Relaxed structures from a DFT study of these cases:
- RuO4 adsorbed on a full inhibitor layer of butylamine (bound by BuNH2 → C4H11N*; 1.7 per nm²) on amorphous Si3N4 with 4.3 NH2 and 4.3 NH per nm²
- the reaction [C4H10N]H* + RuO4 → [C4H10N]ORuO2(OH)* at a full inhibitor layer of butylamine (bound by BuNH2 → C4H11N*; 1.7 per nm²) on amorphous Si3N4 with 4.3 NH2 and 4.3 NH per nm²
- the reaction RuO4 → RuO4* (in which the surface's Si-N bond parts) at a full inhibitor layer of butylamine (bound by BuNH2 → C4H11N*; 1.7 per nm²) on amorphous Si3N4 with 4.3 NH2 and 4.3 NH per nm²
- RuO4 adsorbed on a full inhibitor layer of butylamine (bound by BuNH2 → C4H11N*; 1.7 per nm²), less one molecule per cell, on amorphous Si3N4 with 4.3 NH2 and 4.3 NH per nm²
- the reaction [C4H10N]H* + RuO4 → [C4H10N]ORuO2(OH)* at a full inhibitor layer of butylamine (bound by BuNH2 → C4H11N*; 1.7 per nm²), less one molecule per cell, on amorphous Si3N4 with 4.3 NH2 and 4.3 NH per nm²
- the reaction RuO4 → RuO4* (in which the surface's Si-N bond parts) at a full inhibitor layer of butylamine (bound by BuNH2 → C4H11N*; 1.7 per nm²), less one molecule per cell, on amorphous Si3N4 with 4.3 NH2 and 4.3 NH per nm²

They can include metastable forms and reference structures, such as a clean host or a free molecule. Learned potentials proposed many of the starting structures, and made any amorphous part.

A slab (C8H50N48O4RuSi31), relaxed in r2SCAN+rVV10 with the first 39 atoms held:
142
Lattice="10.7284 0 0 0.5929 10.8538 0 0 0 27.5" pbc="T T F"
H 2.188 4.547 6
H 5.754 2.33 6.18
H 10.494 4.261 6.169
H 3.997 7.335 6.398
H 6.981 8.052 6.417
H 3.483 2.948 6.589
H 6.258 10.457 6.727
H 5.228 4.859 6.786
Si 1.007 4.577 6.898
H 1.956 8.568 7.009
H 10.335 1.802 7.178
N 3.734 6.919 7.282
Si 5.192 1.868 7.478
N 3.711 2.662 7.536
N 8.811 6.255 7.483
H 2.967 10.382 7.474
N 5.474 0.144 7.553
H 8.732 0.884 7.605
H 11.187 8.916 7.608
N 0.959 6.191 7.706
Si 7.428 7.49 7.714
N 8.138 0.096 7.828
Si 4.791 5.75 7.882
Si 2.231 7.385 7.867
N 10.335 8.554 8.019
N 1.193 3.546 8.275
Si 10.277 6.88 8.401
N 3.258 10.443 8.433
Si 10.619 2.415 8.501
N 6.178 6.616 8.522
Si 6.697 0.455 8.707
N 6.376 2.136 8.839
Si 2.889 3.427 8.774
Si 9.291 9.658 8.783
Si 8.696 4.95 8.914
N 7.897 8.588 8.904
N 9.094 3.269 8.985
N 3.942 4.813 9.137
N 2.371 7.853 9.543
Si 2.193 0.78 9.606
N 0.48 1.082 9.593
Si 3.49 9.249 9.629
Si 7.541 2.992 9.783
N 9.807 5.961 9.777
N 7.291 4.71 9.939
N 3.051 2.231 10.003
N 5.019 8.677 10.04
Si 6.712 8.968 10.104
Si 6.463 6.212 10.227
N 7.046 10.661 10.292
N 9.626 10.395 10.42
Si 3.948 5.048 10.841
N 3.263 10.522 10.815
Si 10.57 0.054 11.006
Si 1.936 7.064 11.136
N 8.111 2.125 11.185
N 5.051 6.239 11.247
N 7.046 7.636 11.174
Si 7.763 0.385 11.261
N 2.326 5.314 11.311
Si 10.017 5.689 11.434
Si 3.641 2.378 11.633
N 4.635 3.704 11.598
Si 4.733 7.9 11.62
N 10.547 4.036 11.705
N 11.085 6.971 11.839
N 0.927 9.528 11.891
Si 9.544 2.661 12.141
N 3.06 7.93 12.157
N 10.546 1.248 12.317
H 5.32 3.833 12.328
Si 4.141 10.573 12.273
N 4.524 1.106 12.381
Si 1.429 4.2 12.352
N 8.65 5.846 12.436
N 2.204 2.645 12.587
Si 7.896 7.367 12.678
Si 10.54 8.442 12.681
N 5.163 9.231 12.695
H 6.146 9.483 12.686
N 7.271 0.246 12.922
H 8.322 5.033 12.936
N 8.932 8.607 13.009
Si 1.304 1.315 13.245
Si 2.156 9.102 13.204
H 8.186 10.154 13.279
Si 5.901 1.132 13.393
N 2.852 10.727 13.424
N 8.98 3.1 13.74
H 6.062 6.448 13.852
N 6.152 2.687 13.978
H 7.063 3.139 13.991
N 1.226 4.746 13.996
N 6.753 7.176 14
H 0.898 5.703 14.065
N 0.805 8.585 14.11
H 9.6 3.756 14.205
H 8.793 2.308 14.344
H 5.393 3.194 14.408
H 4.324 8.748 14.412
H 2.063 4.633 14.555
H 3.828 6.536 14.589
N 3.39 8.55 14.795
H 4.302 0.117 14.947
N 5.332 0.151 14.939
H 7.239 6.964 14.863
H 0.779 7.978 14.912
H 6.239 10.034 14.853
N 0.939 1.723 14.958
H 0.406 2.591 15.003
O 3.348 2.963 15.312
C 3.381 7.188 15.343
H 0.355 0.989 15.356
H 5.405 5.018 15.408
H 2.346 6.857 15.461
H 3.169 9.251 15.5
C 5.776 0.753 16.237
H 6.866 0.797 16.217
H 5.409 1.773 16.236
Ru 2.473 2.136 16.515
C 5.474 4.959 16.495
O 2.942 0.292 16.561
H 5.078 7.551 16.616
C 4.092 7.073 16.687
H 5.544 3.907 16.77
H 6.403 5.453 16.793
H 3.362 5.07 16.925
H 4.362 9.463 17.129
C 4.277 5.63 17.15
O 1.124 2.576 17.437
H 3.513 7.627 17.432
C 5.29 0.036 17.483
C 4.397 10.487 17.507
H 6.463 9.974 17.644
O 3.759 2.461 17.936
H 3.702 3.386 18.204
H 4.4 5.614 18.238
H 5.506 0.707 18.316
H 2.791 10.082 18.88
C 3.809 10.475 18.903
H 3.203 0.629 19.316
H 4.41 9.834 19.552

A slab (C4H39N47O4RuSi31), relaxed in r2SCAN+rVV10 with the first 39 atoms held:
126
Lattice="10.7284 0 0 0.5929 10.8538 0 0 0 25" pbc="T T F"
H 2.188 4.547 6
H 5.754 2.33 6.18
H 10.494 4.261 6.169
H 3.997 7.335 6.398
H 6.981 8.052 6.418
H 3.483 2.948 6.589
H 6.258 10.457 6.727
H 5.228 4.859 6.786
Si 1.007 4.577 6.898
H 1.956 8.568 7.009
H 10.335 1.802 7.179
N 3.734 6.919 7.282
Si 5.192 1.868 7.478
N 3.711 2.662 7.536
N 8.811 6.255 7.483
H 2.967 10.382 7.474
N 5.474 0.144 7.553
H 8.732 0.884 7.606
H 11.187 8.916 7.608
N 0.959 6.191 7.706
Si 7.428 7.49 7.714
N 8.138 0.096 7.828
Si 4.791 5.75 7.882
Si 2.231 7.385 7.867
N 10.335 8.554 8.019
N 1.193 3.546 8.275
Si 10.277 6.88 8.401
N 3.258 10.443 8.433
Si 10.619 2.415 8.501
N 6.178 6.616 8.522
Si 6.697 0.455 8.707
N 6.376 2.136 8.839
Si 2.889 3.427 8.774
Si 9.291 9.658 8.783
Si 8.696 4.95 8.914
N 7.897 8.588 8.904
N 9.094 3.269 8.985
N 3.942 4.813 9.137
N 2.371 7.853 9.543
Si 2.2 0.778 9.612
N 0.481 1.077 9.576
Si 3.503 9.243 9.626
Si 7.539 2.994 9.786
N 9.813 5.955 9.771
N 7.284 4.71 9.919
N 3.049 2.232 10.009
N 5.029 8.658 10.043
Si 6.721 8.965 10.115
Si 6.471 6.213 10.232
N 7.026 10.665 10.295
N 9.592 10.426 10.41
Si 3.966 5.039 10.845
N 3.284 10.514 10.814
Si 10.533 0.103 10.972
Si 1.956 7.035 11.135
N 8.101 2.134 11.194
N 5.06 6.239 11.248
N 7.076 7.628 11.173
Si 7.732 0.402 11.271
N 2.347 5.305 11.323
Si 10.037 5.66 11.42
Si 3.635 2.384 11.647
N 4.666 3.69 11.584
Si 4.747 7.893 11.644
N 10.574 4.021 11.701
N 11.102 6.947 11.829
N 0.857 9.521 11.798
Si 9.553 2.656 12.152
N 3.061 7.958 12.152
N 10.56 1.246 12.3
Si 4.169 10.575 12.28
N 4.528 1.118 12.398
H 5.279 3.873 12.365
Si 1.444 4.196 12.381
N 8.649 5.795 12.385
N 2.222 2.653 12.618
Si 7.909 7.309 12.681
Si 10.554 8.389 12.688
N 5.19 9.231 12.679
H 6.176 9.469 12.699
N 7.245 0.252 12.939
H 8.434 5.028 13.008
N 8.955 8.547 13.049
Si 2.087 9.208 12.976
Si 1.297 1.334 13.317
H 8.175 10.195 13.323
N 2.848 10.7 13.395
Si 5.874 1.126 13.45
N 8.986 3.086 13.749
H 6.144 6.238 13.787
N 1.2 4.749 14.009
N 6.754 7.031 13.95
N 0.935 8.578 14.049
N 6.153 2.64 14.135
H 7.06 3.1 14.051
H 0.833 5.687 14.115
H 9.676 3.667 14.22
H 8.84 2.261 14.322
H 5.404 3.255 14.418
O 4.11 5.728 14.379
H 2.004 4.651 14.618
H 5.487 10.059 14.628
N 5.207 0.144 14.926
H 7.165 6.937 14.871
H 1.035 8 14.869
N 1.019 1.719 14.96
O 3.937 8.435 15.117
H 7.749 9.264 15.089
H 4.34 0.61 15.206
H 0.708 2.652 15.191
H 0.594 1.018 15.549
Ru 3.914 6.828 15.666
H 9.5 7.787 15.945
H 6.888 0.819 16.002
C 6.151 0.019 16.094
C 7.398 9.507 16.096
O 2.378 6.526 16.327
H 6.648 8.75 16.357
H 9.335 10.154 16.747
O 5.125 6.614 16.833
H 5.585 0.194 17.01
C 9.211 8.017 16.974
C 8.589 9.406 17.039
H 8.5 7.256 17.306
H 10.101 7.94 17.602
H 8.288 9.642 18.065

A slab (C4H39N47O4RuSi31), relaxed in r2SCAN+rVV10 with the first 39 atoms held:
126
Lattice="10.7284 0 0 0.5929 10.8538 0 0 0 25" pbc="T T F"
H 2.188 4.547 6
H 5.754 2.33 6.18
H 10.494 4.261 6.169
H 3.997 7.335 6.398
H 6.981 8.052 6.418
H 3.483 2.948 6.589
H 6.258 10.457 6.727
H 5.228 4.859 6.786
Si 1.007 4.577 6.898
H 1.956 8.568 7.009
H 10.335 1.802 7.179
N 3.734 6.919 7.282
Si 5.192 1.868 7.478
N 3.711 2.662 7.536
N 8.811 6.255 7.483
H 2.967 10.382 7.474
N 5.474 0.144 7.553
H 8.732 0.884 7.606
H 11.187 8.916 7.608
N 0.959 6.191 7.706
Si 7.428 7.49 7.714
N 8.138 0.096 7.828
Si 4.791 5.75 7.882
Si 2.231 7.385 7.867
N 10.335 8.554 8.019
N 1.193 3.546 8.275
Si 10.277 6.88 8.401
N 3.258 10.443 8.433
Si 10.619 2.415 8.501
N 6.178 6.616 8.522
Si 6.697 0.455 8.707
N 6.376 2.136 8.839
Si 2.889 3.427 8.774
Si 9.291 9.658 8.783
Si 8.696 4.95 8.914
N 7.897 8.588 8.904
N 9.094 3.269 8.985
N 3.942 4.813 9.137
N 2.371 7.853 9.543
Si 2.203 0.781 9.612
N 0.483 1.085 9.58
Si 3.501 9.246 9.625
Si 7.534 2.998 9.784
N 9.818 5.947 9.781
N 7.288 4.714 9.926
N 3.06 2.233 10.011
N 5.027 8.671 10.042
Si 6.717 8.968 10.112
Si 6.471 6.22 10.229
N 7.02 10.667 10.292
N 9.586 10.433 10.401
Si 3.97 5.038 10.841
N 3.278 10.518 10.815
Si 10.523 0.109 10.963
Si 1.95 7.044 11.123
N 8.092 2.138 11.188
N 5.051 6.25 11.228
N 7.064 7.64 11.187
Si 7.726 0.408 11.263
N 2.345 5.311 11.306
Si 10.023 5.675 11.445
N 4.675 3.694 11.599
Si 4.729 7.898 11.627
Si 3.656 2.377 11.651
N 10.572 4.037 11.782
N 11.101 6.956 11.828
N 0.852 9.535 11.784
N 3.048 7.969 12.137
Si 9.525 2.663 12.163
N 10.536 1.251 12.294
Si 4.159 10.576 12.279
N 4.538 1.104 12.407
H 5.209 3.916 12.429
Si 1.482 4.204 12.365
N 8.642 5.825 12.422
N 2.228 2.646 12.608
Si 7.898 7.345 12.703
Si 10.563 8.404 12.684
N 5.159 9.215 12.702
H 6.146 9.451 12.679
N 7.257 0.245 12.928
H 8.416 5.047 13.03
N 8.965 8.582 13.027
Si 2.078 9.224 12.955
Si 1.265 1.348 13.279
H 8.207 10.178 13.292
N 2.84 10.717 13.4
Si 5.876 1.07 13.482
N 8.867 3.046 13.73
O 4.145 5.759 13.895
N 1.501 4.94 13.979
H 1.095 5.873 13.961
H 5.97 6.626 13.968
N 6.805 7.202 14.038
N 0.947 8.579 14.038
H 8.537 2.187 14.161
H 6.9 3.123 14.177
N 6.08 2.536 14.29
H 9.6 3.39 14.342
H 5.419 9.965 14.433
H 0.974 4.377 14.642
H 5.273 3.016 14.666
N 0.785 1.904 14.841
H 1.091 7.966 14.825
H 7.26 7.018 14.922
N 5.863 10.798 14.87
H 7.634 9.756 15.262
H 4.523 0.426 15.373
H 0.168 1.287 15.353
H 1.563 2.169 15.435
Ru 3.523 5.328 15.419
O 3.271 3.645 15.613
C 6.883 10.295 15.842
O 2.362 6.409 16.038
H 6.761 0.307 16.311
H 5.703 8.579 16.314
O 4.863 5.606 16.437
C 6.24 9.367 16.855
H 8.014 8.202 17.167
H 5.496 9.911 17.449
C 7.27 8.726 17.777
H 6.104 6.959 18.231
H 7.815 9.508 18.317
C 6.63 7.756 18.76
H 7.377 7.297 19.409
H 5.903 8.266 19.396

A slab (C4H39N47O4RuSi31), relaxed in r2SCAN+rVV10 with the first 39 atoms held:
126
Lattice="10.7284 0 0 0.5929 10.8538 0 0 0 25" pbc="T T F"
H 2.188 4.547 6
H 5.754 2.33 6.18
H 10.494 4.261 6.169
H 3.997 7.335 6.398
H 6.981 8.052 6.418
H 3.483 2.948 6.589
H 6.258 10.457 6.727
H 5.228 4.859 6.786
Si 1.007 4.577 6.898
H 1.956 8.568 7.009
H 10.335 1.802 7.179
N 3.734 6.919 7.282
Si 5.192 1.868 7.478
N 3.711 2.662 7.536
N 8.811 6.255 7.483
H 2.967 10.382 7.474
N 5.474 0.144 7.553
H 8.732 0.884 7.606
H 11.187 8.916 7.608
N 0.959 6.191 7.706
Si 7.428 7.49 7.714
N 8.138 0.096 7.828
Si 4.791 5.75 7.882
Si 2.231 7.385 7.867
N 10.335 8.554 8.019
N 1.193 3.546 8.275
Si 10.277 6.88 8.401
N 3.258 10.443 8.433
Si 10.619 2.415 8.501
N 6.178 6.616 8.522
Si 6.697 0.455 8.707
N 6.376 2.136 8.839
Si 2.889 3.427 8.774
Si 9.291 9.658 8.783
Si 8.696 4.95 8.914
N 7.897 8.588 8.904
N 9.094 3.269 8.985
N 3.942 4.813 9.137
N 2.371 7.853 9.543
Si 2.203 0.781 9.612
N 0.484 1.084 9.579
Si 3.501 9.246 9.626
Si 7.534 2.999 9.783
N 9.818 5.947 9.781
N 7.287 4.714 9.925
N 3.061 2.232 10.011
N 5.026 8.67 10.044
Si 6.717 8.967 10.111
Si 6.472 6.22 10.231
N 7.02 10.667 10.291
N 9.587 10.432 10.4
Si 3.971 5.038 10.841
N 3.277 10.517 10.817
Si 10.523 0.108 10.963
Si 1.948 7.043 11.125
N 8.092 2.139 11.186
N 5.052 6.249 11.231
N 7.069 7.638 11.183
Si 7.727 0.409 11.257
N 2.346 5.31 11.309
Si 10.021 5.673 11.445
N 4.675 3.692 11.598
Si 4.727 7.898 11.629
Si 3.657 2.374 11.652
N 10.571 4.035 11.781
N 11.1 6.954 11.833
N 0.849 9.533 11.787
N 3.046 7.967 12.14
Si 9.524 2.662 12.162
N 10.535 1.25 12.294
Si 4.158 10.573 12.284
N 4.538 1.1 12.412
H 5.215 3.912 12.424
Si 1.481 4.201 12.365
N 8.638 5.822 12.419
N 2.228 2.643 12.609
Si 7.896 7.342 12.703
Si 10.559 8.401 12.687
N 5.157 9.213 12.703
H 6.145 9.448 12.676
N 7.265 0.241 12.92
H 8.42 5.049 13.036
N 8.962 8.577 13.04
Si 2.074 9.223 12.957
Si 1.264 1.345 13.28
H 8.212 10.167 13.273
N 2.837 10.715 13.402
Si 5.882 1.062 13.476
N 8.866 3.042 13.73
O 4.137 5.724 13.899
N 1.493 4.925 13.984
H 1.079 5.854 13.972
H 5.97 6.602 13.953
N 6.789 7.197 14.023
N 0.943 8.58 14.043
H 8.54 2.18 14.159
H 6.9 3.116 14.176
N 6.081 2.527 14.287
H 9.597 3.388 14.343
H 5.474 9.935 14.466
H 0.962 4.351 14.636
H 5.271 3.008 14.654
N 0.781 1.899 14.842
H 1.089 7.958 14.822
H 7.226 7.065 14.924
N 5.918 10.779 14.879
H 7.7 9.742 15.2
H 0.162 1.278 15.349
H 4.594 0.398 15.413
H 1.559 2.153 15.441
Ru 3.516 5.314 15.428
O 3.269 3.634 15.638
C 7.007 10.331 15.802
O 2.346 6.384 16.046
H 6.931 0.371 16.159
H 8.879 8.213 16.283
O 4.854 5.613 16.441
H 5.885 8.665 16.549
H 7.805 7.009 17.015
C 6.457 9.509 16.952
C 8.418 7.891 17.22
H 5.761 10.123 17.534
H 9.222 7.58 17.888
C 7.571 8.988 17.86
H 8.21 9.825 18.161
H 7.12 8.603 18.778

A slab (C4H39N47O4RuSi31), relaxed in r2SCAN+rVV10 with the first 39 atoms held:
126
Lattice="10.7284 0 0 0.5929 10.8538 0 0 0 25" pbc="T T F"
H 2.188 4.547 6
H 5.754 2.33 6.18
H 10.494 4.261 6.169
H 3.997 7.335 6.398
H 6.981 8.052 6.418
H 3.483 2.948 6.589
H 6.258 10.457 6.727
H 5.228 4.859 6.786
Si 1.007 4.577 6.898
H 1.956 8.568 7.009
H 10.335 1.802 7.179
N 3.734 6.919 7.282
Si 5.192 1.868 7.478
N 3.711 2.662 7.536
N 8.811 6.255 7.483
H 2.967 10.382 7.474
N 5.474 0.144 7.553
H 8.732 0.884 7.606
H 11.187 8.916 7.608
N 0.959 6.191 7.706
Si 7.428 7.49 7.714
N 8.138 0.096 7.828
Si 4.791 5.75 7.882
Si 2.231 7.385 7.867
N 10.335 8.554 8.019
N 1.193 3.546 8.275
Si 10.277 6.88 8.401
N 3.258 10.443 8.433
Si 10.619 2.415 8.501
N 6.178 6.616 8.522
Si 6.697 0.455 8.707
N 6.376 2.136 8.839
Si 2.889 3.427 8.774
Si 9.291 9.658 8.783
Si 8.696 4.95 8.914
N 7.897 8.588 8.904
N 9.094 3.269 8.985
N 3.942 4.813 9.137
N 2.371 7.853 9.543
Si 2.203 0.781 9.612
N 0.483 1.084 9.579
Si 3.502 9.246 9.626
Si 7.534 2.998 9.785
N 9.817 5.947 9.781
N 7.289 4.714 9.927
N 3.061 2.232 10.009
N 5.027 8.672 10.044
Si 6.715 8.968 10.111
Si 6.471 6.219 10.23
N 7.02 10.666 10.291
N 9.586 10.432 10.402
Si 3.971 5.037 10.842
N 3.276 10.518 10.816
Si 10.523 0.111 10.962
Si 1.952 7.04 11.122
N 8.093 2.137 11.187
N 5.052 6.25 11.228
N 7.066 7.639 11.186
Si 7.725 0.408 11.263
N 2.346 5.309 11.306
Si 10.023 5.671 11.444
Si 3.656 2.375 11.65
N 4.676 3.692 11.598
Si 4.727 7.898 11.628
N 10.572 4.033 11.778
N 11.102 6.954 11.825
N 0.852 9.535 11.784
N 3.046 7.968 12.137
Si 9.525 2.662 12.164
N 10.535 1.248 12.295
Si 4.159 10.575 12.28
N 4.538 1.102 12.407
H 5.197 3.917 12.436
Si 1.482 4.201 12.366
N 8.644 5.824 12.425
N 2.227 2.642 12.604
Si 7.895 7.34 12.704
Si 10.566 8.4 12.678
N 5.157 9.213 12.703
H 6.145 9.449 12.683
N 7.256 0.246 12.927
H 8.416 5.044 13.03
N 8.966 8.58 13.019
Si 2.078 9.223 12.955
Si 1.266 1.346 13.281
H 8.203 10.182 13.293
N 2.839 10.715 13.401
Si 5.875 1.074 13.482
N 8.868 3.047 13.729
O 4.177 5.706 13.907
N 1.502 4.926 13.979
H 1.109 5.864 13.973
H 5.968 6.63 13.97
N 6.804 7.204 14.038
N 0.944 8.575 14.035
H 8.534 2.191 14.163
H 6.897 3.13 14.172
N 6.08 2.54 14.287
H 9.599 3.393 14.342
H 5.423 9.969 14.441
H 0.973 4.363 14.641
H 5.276 3.013 14.677
N 0.787 1.903 14.841
H 1.088 7.961 14.821
H 7.255 7.023 14.925
N 5.866 10.804 14.873
H 7.644 9.771 15.263
H 4.528 0.433 15.378
H 0.174 1.284 15.357
H 1.565 2.175 15.433
Ru 3.543 5.292 15.435
O 3.287 3.608 15.626
C 6.893 10.312 15.844
O 2.382 6.379 16.045
H 6.771 0.329 16.304
H 5.721 8.595 16.333
O 4.883 5.57 16.456
C 6.26 9.387 16.865
H 8.042 8.232 17.172
H 5.521 9.936 17.462
C 7.298 8.755 17.784
H 6.143 6.984 18.25
H 7.842 9.541 18.32
C 6.669 7.785 18.774
H 7.422 7.331 19.419
H 5.945 8.295 19.414

A slab (C4H39N47Si31), relaxed in r2SCAN+rVV10 with the first 39 atoms held:
121
Lattice="10.7284 0 0 0.5929 10.8538 0 0 0 25" pbc="T T F"
H 2.188 4.547 6
H 5.754 2.33 6.18
H 10.494 4.261 6.169
H 3.997 7.335 6.398
H 6.981 8.052 6.418
H 3.483 2.948 6.589
H 6.258 10.457 6.727
H 5.228 4.859 6.786
Si 1.007 4.577 6.898
H 1.956 8.568 7.009
H 10.335 1.802 7.179
N 3.734 6.919 7.282
Si 5.192 1.868 7.478
N 3.711 2.662 7.536
N 8.811 6.255 7.483
H 2.967 10.382 7.474
N 5.474 0.144 7.553
H 8.732 0.884 7.606
H 11.187 8.916 7.608
N 0.959 6.191 7.706
Si 7.428 7.49 7.714
N 8.138 0.096 7.828
Si 4.791 5.75 7.882
Si 2.231 7.385 7.867
N 10.335 8.554 8.019
N 1.193 3.546 8.275
Si 10.277 6.88 8.401
N 3.258 10.443 8.433
Si 10.619 2.415 8.501
N 6.178 6.616 8.522
Si 6.697 0.455 8.707
N 6.376 2.136 8.839
Si 2.889 3.427 8.774
Si 9.291 9.658 8.783
Si 8.696 4.95 8.914
N 7.897 8.588 8.904
N 9.094 3.269 8.985
N 3.942 4.813 9.137
N 2.371 7.853 9.543
Si 2.2 0.781 9.611
N 0.482 1.082 9.578
Si 3.5 9.245 9.624
Si 7.536 2.999 9.78
N 9.818 5.947 9.78
N 7.284 4.712 9.924
N 3.056 2.232 10.013
N 5.026 8.668 10.044
Si 6.717 8.966 10.108
Si 6.472 6.218 10.232
N 7.02 10.666 10.292
N 9.587 10.43 10.398
Si 3.961 5.042 10.841
N 3.278 10.516 10.816
Si 10.522 0.103 10.96
Si 1.946 7.039 11.126
N 8.09 2.143 11.188
N 7.07 7.637 11.18
Si 7.735 0.41 11.251
N 2.338 5.307 11.299
N 5.056 6.241 11.252
Si 10.032 5.667 11.443
N 4.648 3.696 11.609
Si 4.726 7.897 11.626
Si 3.642 2.372 11.657
N 10.578 4.03 11.767
N 11.099 6.956 11.835
N 0.848 9.532 11.786
N 3.051 7.957 12.147
Si 9.533 2.668 12.153
N 10.526 1.245 12.293
H 5.32 3.877 12.337
Si 4.16 10.572 12.279
N 4.539 1.102 12.413
Si 1.483 4.212 12.399
N 8.638 5.814 12.407
N 2.219 2.628 12.62
H 6.154 9.458 12.631
Si 7.904 7.337 12.694
Si 10.55 8.403 12.689
N 5.169 9.215 12.697
N 7.281 0.23 12.915
Si 2.074 9.217 12.949
H 8.437 5.05 13.039
N 8.958 8.564 13.072
H 8.222 10.137 13.248
Si 1.257 1.328 13.27
N 2.844 10.706 13.401
Si 5.9 1.057 13.453
N 8.896 3.048 13.738
H 6.009 6.487 13.884
N 1.569 4.915 13.971
H 1.238 5.867 14.048
N 6.769 7.145 14.007
N 0.942 8.593 14.048
H 6.96 3.072 14.141
H 8.636 2.18 14.198
N 6.101 2.536 14.255
H 9.629 3.454 14.311
H 5.291 3.123 14.395
H 5.512 9.922 14.41
H 1.215 4.344 14.727
H 1.09 7.929 14.789
N 0.757 1.819 14.857
H 7.233 6.942 14.884
N 5.942 10.762 14.852
H 7.758 9.774 15.169
H 0.068 1.198 15.267
H 4.604 0.361 15.381
H 1.526 1.894 15.512
C 7.02 10.301 15.778
H 6.898 0.333 16.211
H 5.915 8.567 16.334
C 6.47 9.367 16.838
H 8.312 8.282 17.002
H 5.762 9.895 17.487
C 7.588 8.755 17.675
H 6.556 6.917 18.171
H 8.132 9.55 18.196
C 7.07 7.736 18.679
H 7.882 7.307 19.267
H 6.359 8.192 19.372

A slab (C4H39N47Si31), relaxed in r2SCAN+rVV10 with the first 39 atoms held:
121
Lattice="10.7284 0 0 0.5929 10.8538 0 0 0 25" pbc="T T F"
H 2.188 4.547 6
H 5.754 2.33 6.18
H 10.494 4.261 6.169
H 3.997 7.335 6.398
H 6.981 8.052 6.418
H 3.483 2.948 6.589
H 6.258 10.457 6.727
H 5.228 4.859 6.786
Si 1.007 4.577 6.898
H 1.956 8.568 7.009
H 10.335 1.802 7.179
N 3.734 6.919 7.282
Si 5.192 1.868 7.478
N 3.711 2.662 7.536
N 8.811 6.255 7.483
H 2.967 10.382 7.474
N 5.474 0.144 7.553
H 8.732 0.884 7.606
H 11.187 8.916 7.608
N 0.959 6.191 7.706
Si 7.428 7.49 7.714
N 8.138 0.096 7.828
Si 4.791 5.75 7.882
Si 2.231 7.385 7.867
N 10.335 8.554 8.019
N 1.193 3.546 8.275
Si 10.277 6.88 8.401
N 3.258 10.443 8.433
Si 10.619 2.415 8.501
N 6.178 6.616 8.522
Si 6.697 0.455 8.707
N 6.376 2.136 8.839
Si 2.889 3.427 8.774
Si 9.291 9.658 8.783
Si 8.696 4.95 8.914
N 7.897 8.588 8.904
N 9.094 3.269 8.985
N 3.942 4.813 9.137
N 2.371 7.853 9.543
Si 2.201 0.78 9.613
N 0.486 1.083 9.574
Si 3.495 9.25 9.628
Si 7.551 2.99 9.768
N 9.806 5.952 9.78
N 7.277 4.702 9.927
N 3.062 2.227 10.009
N 5.028 8.704 10.079
Si 6.733 8.968 10.138
Si 6.479 6.224 10.222
N 7.036 10.669 10.29
N 9.603 10.43 10.387
Si 3.945 5.052 10.849
N 3.266 10.514 10.829
Si 10.533 0.102 10.962
Si 1.916 7.018 11.125
N 7.116 7.608 11.146
Si 7.756 0.405 11.244
N 8.09 2.146 11.188
N 5.049 6.257 11.221
N 2.316 5.284 11.296
Si 9.992 5.67 11.442
Si 4.69 7.898 11.611
Si 3.616 2.377 11.666
N 4.568 3.751 11.747
N 10.538 4.032 11.731
H 5.574 3.66 11.759
N 11.072 6.944 11.839
N 0.838 9.524 11.791
Si 9.533 2.652 12.166
N 3.021 7.913 12.152
N 10.542 1.245 12.286
Si 4.172 10.566 12.288
N 4.535 1.107 12.394
Si 1.423 4.184 12.367
N 8.609 5.809 12.429
N 2.187 2.63 12.604
Si 7.875 7.346 12.69
Si 10.532 8.397 12.699
N 5.178 9.201 12.682
N 7.338 0.236 12.899
Si 2.066 9.199 12.944
H 8.388 5.034 13.038
N 8.943 8.547 13.087
H 8.173 10.106 13.204
Si 1.257 1.309 13.308
Si 5.947 1.074 13.381
N 2.85 10.684 13.42
H 5.075 8.856 13.632
N 8.999 3.05 13.782
H 5.444 3.289 13.873
H 6.057 6.364 13.851
N 1.277 4.78 14
N 6.696 7.142 13.986
N 0.937 8.575 14.048
N 6.158 2.6 14.069
H 7.096 3.008 14.051
H 0.93 5.732 14.051
H 9.658 3.688 14.22
H 8.969 2.218 14.364
H 2.144 4.732 14.521
H 6.277 9.873 14.599
H 1.082 7.899 14.78
N 0.82 1.653 14.935
H 7.16 7.003 14.876
N 6.094 10.841 14.884
H 4.494 0.055 15.048
H 8.195 0.027 15.224
H 0.789 2.63 15.199
H 1.295 1.105 15.635
H 8.155 9.419 15.924
C 8.241 10.5 16.091
C 6.262 0.259 16.152
H 6.301 1.343 16.268
H 10.927 10.252 16.403
H 6.284 10.687 16.981
H 10.212 8.941 17.329
C 10.379 10.021 17.319
H 8.643 0.992 17.437
C 9.053 10.769 17.352
H 11.004 10.274 18.178
H 8.479 10.48 18.24
